Relaxed structures from a DFT study of the asymmetric 43.2° grain boundary (5 -8 4)/(-10 -2 1) (Σ35) in CsCl-type NiAl

They can include metastable forms and reference structures, such as a clean host or a free molecule. Learned potentials proposed many of the starting structures, and made any amorphous part.

A form of the boundary (109 Al and 109 Ni atoms), relaxed in r2SCAN:
218
Lattice="6.4036 0 0.0017 0 13.1234 0.0016 0.3172 0.7216 31.0866" pbc="T T T"
Ni 0 6.562 0
Al 4.492 8.187 0.327
Ni 2.601 9.768 0.511
Al 3.191 1.225 0.613
Ni 1.249 2.746 0.627
Al 0.669 11.297 0.579
Ni 5.141 12.834 0.591
Al 5.748 4.309 0.765
Ni 3.843 5.895 0.989
Al 1.933 7.551 1.34
Ni 0.054 9.146 1.632
Al 4.528 10.692 1.742
Al 0.649 0.619 1.842
Ni 5.121 2.144 1.815
Ni 2.6 12.236 1.798
Al 3.197 3.692 1.852
Ni 1.269 5.255 1.996
Al 5.775 6.9 2.345
Ni 3.869 8.565 2.746
Al 1.962 10.091 2.913
Ni 2.609 1.561 3.003
Al 0.633 3.077 3.006
Ni 0.037 11.625 3.026
Al 4.52 13.145 3.029
Ni 5.119 4.616 3.093
Al 3.218 6.283 3.31
Ni 1.302 7.914 3.701
Ni 2.553 4.087 4.084
Al 5.81 9.47 4.055
Ni 3.885 10.981 4.17
Al 1.986 12.553 4.199
Ni 6.383 0.963 4.312
Al 4.47 2.517 4.279
Al 0.631 5.584 4.346
Ni 5.171 7.219 4.654
Al 1.899 2.019 5.294
Ni 6.411 3.47 5.306
Al 3.315 8.738 5.286
Ni 3.941 0.413 5.425
Al 4.486 5.036 5.362
Ni 1.379 10.367 5.406
Al 5.879 11.9 5.442
Ni 2.423 6.478 5.529
Al 0.651 8.026 6.064
Ni 2.521 4.215 6.476
Ni 1.729 13.009 6.527
Al 3.399 11.262 6.57
Ni 0.129 5.661 6.679
Al 5.945 1.137 6.784
Ni 4.303 6.998 6.936
Ni 5.305 9.597 6.864
Al 3.429 2.168 7.294
Al 0.676 3.459 7.624
Ni 6.41 11.885 7.806
Al 4.615 4.707 7.897
Al 2.155 6.103 7.985
Ni 4.011 13.133 8.067
Al 6.013 7.298 8.425
Al 3.439 8.586 8.443
Ni 1.361 1.31 8.524
Al 0.803 9.738 8.596
Ni 5.253 2.463 8.84
Ni 2.702 3.766 9.048
Al 4.629 10.93 9.036
Al 2.047 12.186 9.162
Ni 0.204 5.099 9.35
Al 5.881 0.283 9.649
Ni 4.027 6.406 9.576
Ni 1.522 7.664 9.833
Al 3.313 1.553 9.977
Ni 5.316 8.844 10.148
Al 0.786 2.853 10.303
Ni 2.704 10.042 10.302
Ni 0.188 11.241 10.543
Al 4.653 4.133 10.558
Al 2.12 5.413 10.803
Ni 3.92 12.482 10.833
Al 5.962 6.664 11.117
Ni 1.397 0.605 11.176
Al 3.395 7.911 11.384
Ni 5.258 1.886 11.486
Al 0.813 9.137 11.652
Ni 2.73 3.186 11.762
Al 4.638 10.38 11.897
Ni 0.185 4.465 12.054
Al 2.064 11.59 12.158
Ni 4.028 5.712 12.332
Al 5.893 12.819 12.425
Ni 1.472 6.954 12.63
Al 3.339 0.954 12.716
Ni 5.298 8.203 12.928
Al 0.798 2.219 13.006
Ni 2.725 9.447 13.183
Al 4.652 3.488 13.293
Ni 0.149 10.685 13.455
Al 2.1 4.746 13.58
Ni 3.991 11.917 13.723
Al 5.934 6.001 13.876
Ni 1.43 13.161 13.973
Ni 5.277 1.287 14.233
Al 3.373 7.25 14.163
Al 0.807 8.505 14.448
Ni 2.724 2.541 14.525
Al 4.642 9.756 14.729
Ni 0.168 3.792 14.807
Al 2.074 11.003 15.004
Ni 4.01 5.038 15.114
Al 5.923 12.247 15.277
Ni 1.446 6.293 15.398
Al 3.364 0.363 15.543
Ni 5.283 7.556 15.688
Al 0.806 1.602 15.809
Ni 2.719 8.811 15.972
Al 4.655 2.846 16.082
Ni 6.561 10.056 16.28
Al 2.087 4.093 16.357
Al 5.922 5.343 16.639
Ni 4.005 11.307 16.561
Al 3.356 6.599 16.923
Ni 1.452 12.561 16.853
Ni 5.299 0.688 17.114
Al 0.795 7.848 17.21
Ni 2.738 1.931 17.364
Al 4.629 9.103 17.507
Ni 6.58 3.164 17.631
Al 2.077 10.36 17.794
Ni 4.004 4.402 17.903
Al 5.931 11.629 18.081
Ni 1.431 5.645 18.159
Al 3.39 12.895 18.371
Ni 5.257 6.895 18.456
Al 0.836 1.03 18.661
Ni 2.701 8.137 18.755
Al 4.665 2.259 18.929
Ni 6.544 9.384 19.033
Al 2.091 3.469 19.189
Ni 3.999 10.663 19.324
Al 5.916 4.712 19.435
Ni 1.471 11.963 19.6
Al 3.334 5.937 19.702
Ni 5.332 13.243 19.911
Al 0.767 7.185 19.97
Ni 2.809 1.367 20.253
Al 4.609 8.435 20.283
Ni 6.541 2.608 20.544
Al 2.076 9.715 20.528
Ni 4.025 3.807 20.785
Al 5.942 10.996 20.783
Ni 1.413 5.005 20.938
Al 3.416 12.295 21.11
Ni 5.207 6.185 21.253
Al 0.848 13.566 21.437
Ni 2.702 7.442 21.51
Ni 6.525 8.749 21.737
Al 4.681 1.663 21.925
Ni 4.027 10.082 22.039
Al 2.1 2.918 22.05
Ni 1.476 11.386 22.246
Al 5.926 4.111 22.49
Al 3.29 5.263 22.643
Ni 5.368 12.539 22.563
Al 0.715 6.551 22.661
Ni 2.718 0.716 23.02
Al 4.574 7.746 23.102
Al 2.114 9.142 23.19
Ni 0.319 1.964 23.28
Al 6.053 10.389 23.462
Al 3.3 11.681 23.792
Ni 1.424 4.252 24.222
Ni 2.426 6.85 24.151
Al 0.784 12.712 24.303
Ni 6.6 8.188 24.408
Al 3.33 2.587 24.516
Ni 5 0.84 24.559
Ni 4.208 9.633 24.611
Al 6.078 5.823 25.022
Al 0.85 1.948 25.644
Ni 4.306 7.371 25.557
Ni 5.35 3.482 25.68
Al 2.243 8.812 25.724
Ni 2.788 13.436 25.662
Al 3.414 5.111 25.8
Ni 0.318 10.379 25.781
Al 4.83 11.83 25.792
Ni 1.557 6.63 26.433
Al 6.098 8.265 26.74
Al 2.259 11.332 26.807
Ni 0.346 12.886 26.775
Al 4.743 1.295 26.888
Ni 2.844 2.868 26.916
Al 0.919 4.378 27.032
Ni 4.176 9.762 27.002
Ni 5.427 5.935 27.386
Al 3.511 7.565 27.776
Ni 1.609 9.233 27.994
Al 2.209 0.703 28.057
Ni 0.288 2.223 28.058
Al 6.096 10.772 28.081
Ni 4.12 12.288 28.083
Al 4.767 3.757 28.174
Ni 2.86 5.284 28.341
Al 0.954 6.948 28.741
Ni 5.46 8.593 29.09
Al 3.532 10.156 29.234
Al 6.08 13.23 29.244
Ni 4.129 1.613 29.288
Al 2.201 3.156 29.345
Ni 1.608 11.704 29.271
Ni 6.675 4.702 29.455
Al 4.796 6.298 29.746
Ni 2.886 7.954 30.098
Al 0.981 9.539 30.322
Ni 1.588 1.015 30.496
Al 6.06 2.551 30.507
Ni 5.48 11.103 30.459
Al 3.538 12.624 30.474
Ni 4.128 4.081 30.576
Al 2.237 5.662 30.76

A form of the boundary (110 Al and 110 Ni atoms), relaxed in r2SCAN:
220
Lattice="6.4036 0 0.0056 0 13.1234 -0.001 -0.5525 0.7453 31.3133" pbc="T T T"
Ni 0 0 0
Al 4.495 1.591 0.263
Ni 2.593 3.157 0.413
Al 0.659 4.705 0.53
Ni 5.127 6.265 0.557
Al 3.194 7.794 0.646
Ni 1.267 9.326 0.702
Al 5.75 10.905 0.832
Ni 3.834 12.475 1.056
Al 1.924 0.966 1.347
Ni 0.042 2.534 1.571
Al 4.526 4.093 1.646
Ni 2.59 5.637 1.765
Al 0.654 7.17 1.803
Ni 5.124 8.713 1.826
Al 3.184 10.268 1.952
Ni 1.266 11.829 2.077
Al 5.765 0.34 2.392
Ni 3.887 1.935 2.689
Al 1.964 3.466 2.794
Ni 0.059 5.008 2.93
Al 4.523 6.583 2.956
Al 0.638 9.659 3.049
Ni 2.564 8.1 3.056
Ni 5.098 11.204 3.177
Al 3.188 12.812 3.395
Ni 1.242 1.372 3.818
Ni 3.891 4.452 3.949
Al 5.784 2.869 4.025
Al 1.988 5.944 4.178
Ni 0.059 7.532 4.162
Al 4.488 9.037 4.195
Ni 2.54 10.576 4.286
Al 0.564 12.176 4.418
Ni 5.054 0.644 4.803
Al 3.247 2.327 5.132
Ni 1.365 3.805 5.195
Al 5.843 5.376 5.232
Ni 3.853 6.984 5.347
Ni 0 10.014 5.319
Al 1.916 8.444 5.515
Al 4.442 11.461 5.523
Ni 2.377 13.097 5.586
Ni 3.849 4.747 6.381
Al 5.81 7.864 6.476
Al 0.847 1.54 6.594
Ni 1.429 6.222 6.564
Ni 3.908 9.311 6.551
Al 1.997 10.968 6.58
Ni -0.117 12.323 6.718
Al 4.013 0.427 7.083
Al 4.924 2.908 7.384
Al 2.051 3.982 7.569
Ni 0.151 9.947 7.706
Al 6.007 5.351 7.922
Al 3.507 6.707 7.92
Ni 4.215 11.304 7.983
Ni 1.856 12.775 8.181
Ni 5.748 0.855 8.519
Al 1.034 7.846 8.519
Ni 2.969 1.984 8.698
Al 4.731 9.052 8.857
Ni 0.379 3.149 8.984
Ni 4.083 4.466 9.077
Al 2.283 10.344 9.103
Al 6.221 11.709 9.321
Ni 1.6 5.65 9.375
Ni 5.379 6.874 9.743
Al 3.682 12.929 9.722
Al 1.131 1.043 10.033
Ni 2.89 8.076 10.063
Al 4.851 2.304 10.232
Ni 0.346 9.42 10.295
Al 2.292 3.52 10.488
Ni 4.239 10.701 10.635
Al 6.1 4.743 10.716
Ni 1.707 11.952 10.913
Al 3.524 5.944 11.002
Ni 5.567 13.231 11.22
Al 0.953 7.202 11.271
Ni 2.996 1.355 11.542
Al 4.834 8.469 11.578
Ni 0.379 2.607 11.771
Al 2.294 9.725 11.845
Ni 4.211 3.819 12.042
Al 6.163 11.002 12.132
Ni 1.625 5.05 12.301
Al 3.609 12.262 12.453
Ni 5.465 6.28 12.552
Al 1.052 0.395 12.753
Ni 2.904 7.529 12.802
Al 4.886 1.647 13.045
Ni 0.366 8.796 13.074
Al 2.299 2.897 13.32
Ni 4.221 10.054 13.374
Al 6.13 4.136 13.59
Ni 1.67 11.301 13.675
Al 3.561 5.373 13.851
Ni 5.524 12.562 13.963
Al 1.003 6.618 14.109
Ni 2.955 0.7 14.28
Al 4.852 7.86 14.368
Ni 0.382 1.957 14.566
Al 2.295 9.101 14.638
Ni 4.216 3.202 14.867
Al -0.258 10.354 14.913
Ni 1.655 4.445 15.143
Al 3.587 11.613 15.21
Ni 5.498 5.695 15.386
Al 1.017 12.869 15.507
Ni 2.939 6.933 15.657
Al 4.862 0.998 15.807
Ni 0.381 8.171 15.928
Al 2.292 2.253 16.104
Ni 4.224 9.421 16.171
Al -0.267 3.512 16.395
Ni 1.663 10.664 16.447
Al 3.584 4.765 16.676
Ni 5.497 11.91 16.748
Al 1.027 6.006 16.946
Ni 2.924 13.167 17.033
Al 4.876 7.248 17.205
Ni 0.355 1.304 17.351
Al 2.318 8.493 17.463
Ni 4.209 2.566 17.639
Al -0.251 9.731 17.724
Ni 1.657 3.813 17.94
Al 3.58 10.969 17.994
Ni 5.512 5.071 18.239
Al 0.993 12.219 18.269
Ni 2.975 6.338 18.512
Al 4.826 13.472 18.561
Ni 0.414 7.587 18.762
Al 2.27 1.605 18.861
Ni 4.253 8.816 19.013
Al -0.284 2.864 19.182
Ni 1.668 10.048 19.272
Al 3.584 4.141 19.469
Ni 5.5 11.259 19.543
Al 1.044 5.397 19.736
Ni 2.882 12.511 19.772
Al 4.926 6.664 20.043
Ni 0.311 0.635 20.094
Al 2.355 7.923 20.312
Ni 4.172 1.915 20.401
Al -0.221 9.124 20.598
Ni 1.64 3.166 20.679
Al 3.586 10.346 20.826
Ni 5.533 4.446 21.019
Al 1.028 11.563 21.082
Ni 2.988 5.79 21.251
Al 4.747 12.824 21.281
Al 2.197 0.937 21.592
Ni 0.5 6.993 21.571
Ni 4.279 8.216 21.939
Al -0.342 2.157 21.993
Al 3.596 3.522 22.211
Ni 1.795 9.401 22.237
Ni 5.499 10.718 22.33
Al 1.147 4.814 22.457
Ni 2.909 11.882 22.615
Al 4.845 6.02 22.795
Ni 0.13 13.011 22.795
Ni 4.023 1.091 23.133
Ni 1.663 2.563 23.331
Al 2.371 7.159 23.394
Al -0.129 8.515 23.392
Ni 5.728 3.919 23.608
Al 3.828 9.884 23.745
Al 0.955 10.958 23.93
Al 1.866 13.439 24.231
Ni -0.408 1.543 24.59
Al 3.881 2.898 24.734
Al 5.032 12.326 24.72
Ni 1.97 4.556 24.763
Al 0.069 6.002 24.838
Ni 4.45 7.644 24.75
Ni 2.03 9.12 24.933
Ni 3.502 0.77 25.728
Al 1.437 2.405 25.791
Al 3.963 5.422 25.799
Ni 5.878 3.853 25.995
Ni 2.026 6.882 25.967
Al 0.036 8.49 26.082
Ni 4.514 10.061 26.119
Al 2.632 11.539 26.182
Ni 0.824 13.223 26.511
Al 5.314 1.69 26.896
Ni 3.339 3.29 27.028
Al 1.391 4.829 27.118
Al 3.89 7.923 27.136
Ni 5.82 6.334 27.152
Al 0.094 10.998 27.289
Ni 1.988 9.414 27.365
Ni 4.637 12.495 27.496
Al 2.691 1.054 27.918
Ni 0.781 2.662 28.136
Al 5.241 4.208 28.265
Ni 3.315 5.766 28.258
Al 1.355 7.283 28.358
Ni 5.819 8.858 28.384
Al 3.915 10.4 28.52
Ni 1.992 11.931 28.624
Al 0.114 13.527 28.922
Ni 4.613 2.038 29.237
Al 2.694 3.599 29.362
Ni 0.754 5.153 29.488
Al 5.225 6.696 29.511
Ni 3.289 8.23 29.549
Al 1.353 9.774 29.668
Ni 5.837 11.332 29.743
Al 3.954 12.9 29.967
Ni 2.045 1.391 30.258
Al 0.129 2.961 30.482
Ni 4.612 4.541 30.612
Al 2.685 6.072 30.667
Ni 0.752 7.601 30.757
Al 5.219 9.161 30.784
Ni 3.286 10.71 30.9
Al 1.384 12.275 31.051

A form of the boundary (107 Al and 107 Ni atoms), relaxed in r2SCAN:
214
Lattice="6.4036 0 -0.0011 0 13.1234 -0.005 1.5407 -3.6247 30.533" pbc="T T T"
Ni 0 6.562 0
Al 4.47 8.105 0.075
Ni 2.535 9.65 0.132
Al 0.624 11.21 0.298
Ni 5.111 12.801 0.518
Al 3.207 1.283 0.794
Ni 1.313 2.856 0.992
Al 5.784 4.41 1.087
Ni 3.852 5.953 1.165
Al 1.921 7.491 1.236
Ni 6.397 9.023 1.304
Al 4.469 10.582 1.4
Ni 2.552 12.141 1.552
Al 0.651 0.641 1.821
Ni 5.158 2.247 2.087
Al 3.224 3.798 2.237
Ni 1.296 5.344 2.311
Al 5.776 6.878 2.402
Ni 3.842 8.421 2.456
Al 1.914 9.96 2.527
Ni 6.395 11.512 2.628
Al 4.481 0.007 2.857
Ni 2.563 1.644 3.21
Al 0.659 3.197 3.399
Ni 5.146 4.738 3.503
Al 3.227 6.27 3.549
Ni 1.3 7.814 3.66
Al 5.762 9.341 3.667
Ni 3.827 10.898 3.74
Al 1.917 12.481 3.883
Ni 6.414 0.987 4.147
Al 4.492 2.588 4.492
Ni 2.586 4.116 4.67
Al 0.667 5.653 4.719
Ni 5.165 7.193 4.821
Al 3.211 8.771 4.869
Ni 1.268 10.29 4.87
Al 5.724 11.848 4.954
Ni 3.83 0.298 5.131
Al 1.97 1.942 5.691
Ni 6.404 3.559 5.941
Ni 2.601 6.651 5.855
Al 4.507 5.056 5.974
Ni 5.149 9.688 5.997
Ni 1.16 -0.375 6.112
Al 0.701 8.141 6.085
Al 3.196 11.262 6.087
Al 5.731 1.272 6.444
Al 1.97 4.55 7.035
Ni 6.497 6.044 7.09
Al 4.527 7.548 7.147
Ni 3.985 2.978 7.212
Al 0.698 10.615 7.195
Ni 5.163 12.205 7.258
Ni 3.012 0.56 7.377
Ni 2.585 9.112 7.373
Ni 2.521 6.775 8.322
Al 4.686 9.985 8.334
Ni 2.966 11.532 8.371
Al 0.854 -0.185 8.482
Ni 6.517 8.285 8.532
Al 5.985 3.546 8.637
Al 4.726 0.982 8.811
Al 2.152 2.275 8.778
Al 3.448 4.723 9.229
Al 0.658 5.975 9.507
Ni 1.126 10.588 9.484
Ni 5.258 11.923 9.749
Al 4.572 7.258 9.813
Ni 2.768 0.205 9.993
Al 2.076 8.49 10.047
Ni 6.634 1.441 10.166
Ni 4.08 2.664 10.363
Ni 1.391 3.809 10.54
Al 5.802 9.651 10.667
Ni 5.278 4.998 10.826
Al 3.265 10.972 10.768
Ni 2.652 6.279 11.002
Al 0.796 -0.833 11.167
Ni 6.477 7.471 11.406
Al 4.675 0.443 11.471
Al 2.124 1.705 11.696
Ni 3.875 8.742 11.783
Al 5.934 2.906 11.948
Al 3.327 4.146 12.134
Ni 1.394 9.996 12.054
Al 0.779 5.348 12.392
Ni 5.22 11.324 12.361
Ni 2.726 -0.52 12.647
Al 4.571 6.574 12.655
Ni 6.597 0.744 12.959
Al 1.988 7.802 12.957
Ni 4.019 1.992 13.257
Al 5.847 9.078 13.297
Ni 1.45 3.217 13.478
Al 3.304 10.364 13.58
Ni 5.253 4.448 13.688
Al 0.775 -1.498 13.883
Ni 2.673 5.651 13.956
Al 4.642 -0.223 14.2
Ni 6.489 6.878 14.225
Al 2.096 1.028 14.488
Ni 3.914 8.131 14.492
Al 5.935 2.283 14.765
Ni 1.371 9.403 14.79
Al 3.356 3.521 15.023
Ni 5.237 10.675 15.106
Al 7.171 4.744 15.265
Ni 2.702 -1.188 15.426
Al 4.583 5.966 15.509
Ni 6.568 0.084 15.742
Al 2.004 7.204 15.767
Ni 4.025 1.356 16.04
Al 5.843 8.459 16.044
Ni 1.45 2.609 16.307
Al 3.297 9.71 16.332
Ni 5.266 3.836 16.576
Al 7.164 10.985 16.649
Ni 2.686 5.04 16.844
Al 4.635 -0.877 16.951
Ni 6.489 6.27 17.054
Al 2.092 0.409 17.235
Ni 3.92 7.495 17.275
Al 5.951 1.685 17.575
Ni 1.342 8.743 17.573
Al 3.368 2.914 17.877
Ni 5.213 10.007 17.885
Al 7.16 4.139 18.14
Ni 2.719 -1.837 18.171
Al 4.612 5.342 18.398
Ni 6.546 -0.509 18.478
Al 2.005 6.581 18.584
Ni 4.064 0.745 18.749
Al 5.815 7.782 18.836
Ni 1.462 2.016 19.126
Al 3.264 9.044 19.061
Al 7.143 10.32 19.365
Ni 5.287 3.209 19.53
Ni 2.661 4.489 19.706
Al 4.674 -1.485 19.764
Al 2.137 -0.163 19.864
Ni 6.548 5.678 19.992
Ni 3.859 6.824 20.169
Ni 1.305 8.046 20.366
Al 5.863 0.998 20.485
Ni 5.171 9.282 20.539
Al 3.367 2.23 20.719
Ni 2.681 -2.436 20.783
Ni 6.813 -1.1 21.048
Al 7.281 3.512 21.025
Al 4.491 4.764 21.303
Al 3.213 8.505 21.721
Al 5.787 7.212 21.754
Al 1.954 5.941 21.895
Ni 1.422 1.203 22
Al 7.085 9.672 22.05
Ni 4.973 -2.045 22.16
Al 3.253 -0.498 22.198
Ni 5.418 2.712 22.21
Ni 5.354 0.375 23.159
Ni 4.927 8.927 23.155
Ni 2.776 -2.717 23.274
Al 7.241 -1.128 23.337
Ni 3.954 6.509 23.32
Al 3.412 1.939 23.385
Ni 1.442 3.443 23.442
Al 5.969 4.937 23.497
Al 2.208 8.215 24.088
Al 4.743 -1.774 24.445
Al 7.238 1.347 24.447
Ni 6.779 9.862 24.42
Ni 2.79 -0.2 24.535
Al 3.432 4.431 24.558
Ni 1.535 5.928 24.591
Ni 5.338 2.836 24.677
Al 5.969 7.545 24.841
Ni 4.109 9.189 25.401
Al 2.215 -2.361 25.578
Ni 6.671 -0.802 25.662
Al 4.728 0.716 25.662
Ni 2.774 2.294 25.71
Al 7.272 3.835 25.813
Ni 5.353 5.371 25.862
Al 3.448 6.899 26.04
Ni 1.525 8.5 26.385
Al 6.022 -2.994 26.649
Ni 4.112 -1.41 26.792
Al 2.177 0.146 26.865
Ni 6.639 1.673 26.872
Al 4.712 3.217 26.983
Ni 2.793 4.749 27.029
Al 7.28 6.291 27.133
Ni 5.376 7.844 27.322
Al 3.458 9.48 27.675
Ni 1.544 -2.025 27.904
Al 6.025 -0.473 28.005
Ni 4.097 1.066 28.076
Al 2.163 2.609 28.13
Ni 6.643 4.144 28.221
Al 4.715 5.689 28.295
Ni 2.781 7.24 28.445
Al 7.288 8.846 28.711
Ni 5.387 -2.654 28.98
Al 3.47 -1.095 29.132
Ni 1.542 0.464 29.228
Al 6.018 1.996 29.296
Ni 4.087 3.534 29.367
Al 2.155 5.077 29.445
Ni 6.626 6.631 29.539
Al 4.732 8.204 29.738
Ni 2.829 -3.313 30.013
Al 7.315 -1.723 30.234
Ni 5.404 -0.163 30.4
Al 3.469 1.382 30.457

A form of the boundary (106 Al and 106 Ni atoms), relaxed in r2SCAN:
212
Lattice="6.4036 0 0.0007 0 13.1234 -0.0031 2.7792 0.8094 30.2374" pbc="T T T"
Ni 0 6.562 0
Al 4.493 8.153 0.242
Ni 2.582 9.717 0.405
Al 0.649 11.264 0.487
Ni 5.127 12.806 0.581
Al 3.204 1.241 0.662
Ni 1.284 2.783 0.75
Al 5.756 4.344 0.86
Ni 3.833 5.911 1.043
Al 1.931 7.519 1.313
Ni 6.438 9.106 1.537
Al 4.5 10.643 1.652
Ni 2.577 12.195 1.699
Al 0.648 0.62 1.8
Ni 5.126 2.176 1.893
Al 3.196 3.725 1.994
Ni 1.274 5.268 2.108
Al 5.778 6.881 2.344
Ni 3.866 8.482 2.66
Al 1.951 10.039 2.808
Ni 6.427 11.574 2.881
Ni 2.573 1.569 3.032
Al 4.503 13.126 2.953
Al 0.639 3.108 3.118
Ni 5.109 4.656 3.205
Al 3.194 6.227 3.396
Ni 1.305 7.852 3.709
Al 5.786 9.423 3.949
Ni 3.885 10.959 4.102
Al 1.964 12.516 4.059
Ni 6.431 0.959 4.178
Al 4.494 2.506 4.272
Ni 2.544 4.046 4.376
Al 0.627 5.588 4.45
Ni 5.107 7.137 4.651
Al 3.221 8.802 5.093
Ni 3.864 0.392 5.259
Ni 1.317 10.412 5.273
Al 5.833 11.937 5.285
Al 1.957 1.917 5.423
Ni 6.435 3.433 5.493
Al 4.465 4.898 5.582
Ni 2.53 6.445 5.712
Al 0.633 8.156 6.034
Ni 1.567 12.95 6.363
Al 5.796 1.277 6.51
Ni 5.199 9.799 6.539
Al 3.331 11.388 6.468
Ni 3.798 2.78 6.73
Ni 6.409 5.869 6.709
Al 1.879 4.265 6.888
Al 4.437 7.25 6.942
Ni 6.158 12.314 7.668
Ni 3.792 0.472 7.758
Al 5.748 3.696 7.81
Ni 1.337 1.997 7.907
Ni 3.846 5.126 7.918
Al 1.926 6.777 7.994
Ni 6.131 7.991 8.241
Al 3.431 9.217 8.339
Al 7.114 10.21 8.311
Al 4.465 11.568 8.949
Al 1.877 12.8 8.894
Ni 6.417 5.69 9.129
Al 5.803 1.017 9.258
Al 3.343 2.418 9.307
Ni 3.992 7.093 9.396
Ni 1.565 8.32 9.754
Al 7.237 3.529 9.918
Ni 5.256 9.483 9.958
Ni 2.594 10.695 10.122
Al 4.543 4.772 10.24
Ni 6.51 11.876 10.275
Al 2.067 6.008 10.537
Ni 3.819 13.295 10.491
Ni 1.373 1.338 10.751
Al 5.938 7.326 10.836
Ni 5.167 2.538 11.122
Al 3.381 8.573 11.21
Ni 2.693 3.764 11.458
Al 7.152 9.811 11.454
Ni 6.519 5.068 11.721
Al 4.575 11.072 11.653
Al 2.003 12.302 11.86
Al 5.851 0.381 12.072
Ni 3.968 6.341 12.088
Al 3.281 1.609 12.395
Ni 1.428 7.612 12.39
Al 7.128 2.856 12.658
Ni 5.262 8.874 12.709
Ni 2.685 10.155 12.947
Al 4.592 4.119 12.983
Ni 6.511 11.394 13.189
Al 2.029 5.377 13.279
Ni 3.945 12.598 13.435
Al 5.888 6.648 13.587
Ni 1.367 0.7 13.678
Ni 5.226 1.921 13.917
Al 3.325 7.926 13.92
Ni 2.652 3.168 14.194
Al 7.176 9.192 14.205
Ni 6.502 4.422 14.485
Al 4.607 10.445 14.484
Al 2.035 11.682 14.742
Ni 3.94 5.692 14.808
Al 5.873 12.91 14.997
Ni 1.391 6.963 15.119
Al 3.314 1.015 15.24
Ni 5.246 8.234 15.429
Al 7.151 2.243 15.495
Al 4.58 3.48 15.754
Ni 2.684 9.504 15.752
Al 2.01 4.733 16.032
Ni 6.534 10.757 16.044
Al 5.862 5.999 16.318
Ni 3.96 12.005 16.32
Al 3.299 7.278 16.65
Ni 7.819 13.226 16.559
Ni 5.241 1.328 16.803
Ni 2.676 2.532 17.049
Al 7.158 8.549 16.958
Ni 6.501 3.771 17.29
Al 4.594 9.807 17.255
Ni 3.925 5.051 17.529
Al 2.058 11.07 17.58
Ni 7.759 6.314 17.847
Al 5.906 12.317 17.842
Ni 5.218 7.584 18.149
Al 3.335 13.545 18.166
Al 7.183 1.624 18.377
Ni 2.667 8.858 18.517
Al 4.611 2.854 18.585
Al 2.035 4.115 18.784
Ni 6.493 10.161 18.78
Al 5.806 5.352 19.027
Ni 4.019 11.388 19.115
Al 3.248 6.6 19.401
Ni 7.813 12.588 19.486
Ni 5.367 0.631 19.746
Al 7.12 7.918 19.7
Ni 2.676 2.05 19.962
Al 4.643 9.154 19.997
Ni 6.592 3.23 20.115
Ni 3.931 4.443 20.279
Al 1.95 10.397 20.319
Ni 7.621 5.605 20.483
Ni 5.194 6.832 20.842
Al 5.843 11.508 20.93
Al 3.383 12.909 20.979
Ni 2.77 8.235 21.108
Al 7.309 1.125 21.344
Al 4.721 2.358 21.288
Al 2.072 3.716 21.926
Al 5.755 4.709 21.898
Ni 3.055 5.935 21.997
Al 7.261 7.149 22.244
Ni 5.34 8.8 22.32
Ni 7.849 11.928 22.33
Al 3.438 10.23 22.427
Ni 5.394 13.454 22.479
Ni 3.028 1.611 22.569
Al 4.749 6.676 23.295
Al 7.307 9.661 23.349
Ni 2.777 8.056 23.528
Ni 5.388 11.145 23.507
Ni 3.987 4.127 23.698
Al 3.391 12.649 23.728
Al 5.856 2.537 23.77
Ni 7.62 0.976 23.875
Al 8.553 5.77 24.203
Ni 6.657 7.48 24.525
Al 4.721 9.028 24.655
Ni 2.751 10.493 24.744
Al 7.23 12.009 24.814
Al 3.354 1.989 24.952
Ni 7.869 3.514 24.964
Ni 5.322 13.533 24.978
Al 5.965 5.124 25.144
Ni 4.079 6.788 25.587
Al 8.56 8.338 25.787
Ni 6.643 9.88 25.862
Al 4.693 11.42 25.965
Ni 5.302 2.967 26.135
Ni 2.755 12.967 26.059
Al 7.222 1.41 26.179
Al 3.4 4.503 26.288
Ni 7.882 6.073 26.529
Al 5.992 7.699 26.841
Ni 4.077 9.27 27.033
Al 8.547 10.818 27.119
Ni 6.613 12.357 27.205
Al 4.683 0.8 27.284
Ni 2.76 2.351 27.356
Al 7.235 3.887 27.429
Ni 5.32 5.444 27.577
Al 3.409 7.045 27.893
Ni 7.912 8.658 28.129
Al 5.991 10.201 28.243
Ni 4.06 11.75 28.345
Al 8.538 13.306 28.437
Ni 6.609 1.731 28.538
Al 4.687 3.283 28.585
Ni 2.748 4.82 28.7
Al 7.255 6.407 28.924
Ni 5.353 8.015 29.194
Al 3.431 9.582 29.377
Ni 7.902 11.143 29.487
Al 5.983 12.685 29.575
Ni 4.059 1.119 29.656
Al 8.537 2.662 29.75
Ni 6.605 4.209 29.832
Al 4.694 5.772 29.995
